Relaxed structures from a DFT study of S at the (10-11)[1-210] symmetric tilt grain boundary in hcp Ru

They can include metastable forms and reference structures, such as a clean host or a free molecule. Learned potentials proposed many of the starting structures, and made any amorphous part.

A bicrystal and its third vector (Ru139S), relaxed in r2SCAN:
140
Lattice="6.7603 -4.8633 0 6.7603 4.8633 0 0 0 28.8303" pbc="T T T"
Ru 6.082 -2.669 0
Ru 8.787 -2.669 0
Ru 2.025 -0.426 0
Ru 4.73 -0.429 0
Ru 7.434 -0.428 0
Ru 10.138 -0.428 0
Ru 12.843 -0.426 0
Ru 4.731 2.196 0
Ru 7.435 2.195 0
Ru 10.136 2.196 0
Ru 7.434 -4.097 1.888
Ru 3.378 0.765 1.887
Ru 6.082 0.766 1.886
Ru 8.786 0.766 1.886
Ru 11.49 0.764 1.887
Ru 4.73 -1.52 2.277
Ru 7.434 -1.518 2.278
Ru 10.138 -1.52 2.277
Ru 6.081 3.342 2.275
Ru 8.786 3.341 2.274
Ru 6.081 -3.01 3.975
Ru 8.787 -3.01 3.974
Ru 4.731 1.853 3.977
Ru 7.434 1.855 3.978
Ru 10.138 1.854 3.977
Ru 0.674 -0.389 4.298
Ru 3.377 -0.392 4.295
Ru 6.082 -0.395 4.296
Ru 8.786 -0.395 4.296
Ru 11.491 -0.393 4.295
Ru 4.729 -1.877 6.02
Ru 7.434 -1.879 6.019
Ru 10.138 -1.877 6.019
Ru 6.082 2.987 6.016
Ru 8.786 2.986 6.016
Ru 6.081 -4.12 6.36
Ru 2.027 0.742 6.358
Ru 4.73 0.742 6.365
Ru 7.434 0.742 6.365
Ru 10.138 0.742 6.366
Ru 6.082 -0.752 8.067
Ru 8.787 -0.753 8.067
Ru 3.374 -0.749 8.073
Ru 11.494 -0.747 8.073
Ru 7.435 4.114 8.064
Ru 4.732 -2.993 8.412
Ru 7.434 -2.993 8.416
Ru 3.377 1.87 8.413
Ru 6.084 1.867 8.409
Ru 8.784 1.866 8.407
Ru 2.018 0.387 10.136
Ru 4.734 0.385 10.125
Ru 7.436 0.379 10.13
Ru 10.133 0.381 10.126
Ru 12.847 0.385 10.133
Ru 3.361 -1.851 10.47
Ru 6.093 -1.87 10.46
Ru 8.776 -1.872 10.461
Ru 4.738 3.006 10.462
Ru 7.434 2.994 10.457
Ru 4.725 -3.353 12.128
Ru 3.383 1.506 12.143
Ru 6.079 1.511 12.146
Ru 8.788 1.514 12.149
Ru 7.444 -3.384 12.263
Ru 2.08 -0.787 12.51
Ru 4.74 -0.77 12.516
Ru 7.437 -0.78 12.549
Ru 10.129 -0.768 12.519
Ru 6.049 4.072 12.51
S 7.103 -4.448 14.416
Ru 3.364 -2.183 14.415
Ru 6.099 -2.18 14.415
Ru 8.779 -2.165 14.415
Ru 3.407 0.423 14.415
Ru 6.063 0.415 14.415
Ru 8.789 0.42 14.415
Ru 11.452 0.421 14.415
Ru 4.737 2.677 14.415
Ru 7.446 2.658 14.414
Ru 2.08 -0.786 16.321
Ru 4.74 -0.771 16.314
Ru 7.437 -0.779 16.281
Ru 10.129 -0.768 16.311
Ru 6.05 4.072 16.32
Ru 7.444 -3.383 16.568
Ru 4.725 -3.352 16.702
Ru 3.383 1.507 16.688
Ru 6.079 1.511 16.685
Ru 8.787 1.514 16.681
Ru 3.361 -1.851 18.361
Ru 6.094 -1.869 18.371
Ru 8.777 -1.871 18.369
Ru 4.738 3.007 18.368
Ru 7.435 2.995 18.374
Ru 2.018 0.387 18.695
Ru 4.734 0.386 18.705
Ru 7.435 0.38 18.7
Ru 10.133 0.382 18.704
Ru 12.847 0.385 18.697
Ru 4.732 -2.993 20.419
Ru 7.434 -2.994 20.415
Ru 3.377 1.87 20.418
Ru 6.084 1.866 20.422
Ru 8.784 1.866 20.424
Ru 6.082 -0.752 20.764
Ru 8.787 -0.752 20.764
Ru 3.374 -0.75 20.757
Ru 11.493 -0.748 20.757
Ru 7.435 4.113 20.766
Ru 6.082 -4.12 22.47
Ru 2.027 0.743 22.472
Ru 4.731 0.742 22.466
Ru 7.435 0.742 22.466
Ru 10.138 0.743 22.464
Ru 4.729 -1.876 22.811
Ru 7.435 -1.878 22.813
Ru 10.138 -1.876 22.811
Ru 6.082 2.987 22.815
Ru 8.786 2.987 22.815
Ru 0.674 -0.389 24.534
Ru 3.378 -0.392 24.536
Ru 6.082 -0.395 24.535
Ru 8.786 -0.395 24.536
Ru 11.491 -0.392 24.536
Ru 6.081 -3.01 24.855
Ru 8.788 -3.01 24.856
Ru 4.731 1.853 24.853
Ru 7.434 1.855 24.853
Ru 10.137 1.853 24.853
Ru 4.73 -1.521 26.554
Ru 7.434 -1.519 26.553
Ru 10.138 -1.521 26.554
Ru 6.082 3.341 26.556
Ru 8.787 3.34 26.557
Ru 7.434 -4.097 26.944
Ru 3.378 0.765 26.944
Ru 6.082 0.766 26.945
Ru 8.786 0.766 26.945
Ru 11.49 0.764 26.944

A bicrystal and its third vector (Ru83S), relaxed in r2SCAN:
84
Lattice="4.0562 -4.8633 0 4.0562 4.8633 0 -0.0001 0.0001 28.8104" pbc="T T T"
Ru 3.381 -2.663 0.001
Ru 2.029 -0.423 0.001
Ru 4.732 -0.421 0.001
Ru 7.437 -0.423 0.001
Ru 2.028 2.2 0.001
Ru 4.733 2.201 0.001
Ru 0.676 0.769 1.888
Ru 3.381 0.771 1.89
Ru 6.084 0.771 1.889
Ru 2.028 -1.514 2.278
Ru 4.732 -1.518 2.275
Ru 3.38 3.348 2.278
Ru 3.38 -3.005 3.977
Ru 2.029 1.858 3.977
Ru 4.732 1.858 3.978
Ru 0.677 -0.388 4.294
Ru 3.38 -0.39 4.298
Ru 6.084 -0.391 4.298
Ru 2.028 -1.873 6.017
Ru 4.731 -1.875 6.021
Ru 3.381 2.99 6.017
Ru 2.03 0.748 6.362
Ru 4.733 0.743 6.366
Ru 7.434 0.747 6.363
Ru 0.675 -0.749 8.068
Ru 3.378 -0.749 8.073
Ru 6.088 -0.747 8.074
Ru 4.734 -2.992 8.412
Ru 3.379 1.871 8.41
Ru 6.085 1.871 8.408
Ru 2.024 0.385 10.13
Ru 4.733 0.39 10.125
Ru 7.439 0.384 10.127
Ru 3.376 -1.86 10.481
Ru 6.079 -1.869 10.475
Ru 4.731 2.999 10.452
Ru 3.389 1.506 12.135
Ru 6.075 1.518 12.127
Ru 4.742 -3.398 12.28
Ru 2.086 -0.777 12.49
Ru 4.739 -0.791 12.533
Ru 7.396 -0.782 12.488
Ru 3.39 -2.156 14.407
Ru 6.088 -2.163 14.407
S 0.363 0.377 14.406
Ru 3.419 0.442 14.407
Ru 6.038 0.438 14.407
Ru 4.739 2.74 14.406
Ru 2.086 -0.777 16.323
Ru 4.739 -0.791 16.28
Ru 7.396 -0.782 16.325
Ru 4.741 -3.398 16.533
Ru 3.388 1.506 16.679
Ru 6.075 1.518 16.686
Ru 3.376 -1.86 18.333
Ru 6.079 -1.869 18.338
Ru 4.73 2.999 18.362
Ru 2.024 0.385 18.683
Ru 4.732 0.39 18.688
Ru 7.438 0.384 18.686
Ru 4.733 -2.992 20.402
Ru 3.378 1.871 20.403
Ru 6.085 1.871 20.406
Ru 0.675 -0.749 20.745
Ru 3.377 -0.749 20.74
Ru 6.088 -0.747 20.74
Ru 4.732 0.743 22.447
Ru 2.03 0.748 22.451
Ru 7.433 0.748 22.45
Ru 2.028 -1.873 22.796
Ru 4.731 -1.875 22.792
Ru 3.38 2.99 22.796
Ru 0.676 -0.388 24.519
Ru 3.379 -0.39 24.515
Ru 6.084 -0.391 24.515
Ru 3.379 -3.005 24.837
Ru 2.029 1.858 24.837
Ru 4.732 1.858 24.835
Ru 2.028 -1.514 26.536
Ru 4.732 -1.518 26.538
Ru 3.38 3.348 26.535
Ru 0.676 0.77 26.926
Ru 3.381 0.772 26.924
Ru 6.084 0.772 26.924

A bicrystal and its third vector (Ru27S), relaxed in r2SCAN:
28
Lattice="2.7041 0 0 -1.352 4.8633 0 0 -0.0003 28.6798" pbc="T T T"
Ru 2.065 2.184 0.001
Ru 0.713 4.428 0.001
Ru 0.713 0.757 1.889
Ru 0.713 3.332 2.276
Ru 2.065 1.846 3.977
Ru -0.639 4.463 4.295
Ru 0.713 2.98 6.019
Ru 2.065 0.735 6.365
Ru -0.639 4.109 8.073
Ru 0.713 1.86 8.405
Ru 2.065 0.382 10.117
Ru -0.639 2.992 10.487
Ru 0.713 1.53 12.195
Ru 0.713 4.112 12.475
S 2.065 0.504 14.341
Ru -0.639 2.69 14.341
Ru 0.713 4.111 16.207
Ru 0.713 1.529 16.486
Ru -0.639 2.991 18.195
Ru 2.065 0.381 18.565
Ru 0.713 1.86 20.277
Ru -0.639 4.108 20.609
Ru 2.065 0.734 22.317
Ru 0.713 2.979 22.663
Ru -0.639 4.462 24.387
Ru 2.065 1.845 24.704
Ru 0.713 3.331 26.406
Ru 0.713 0.756 26.792
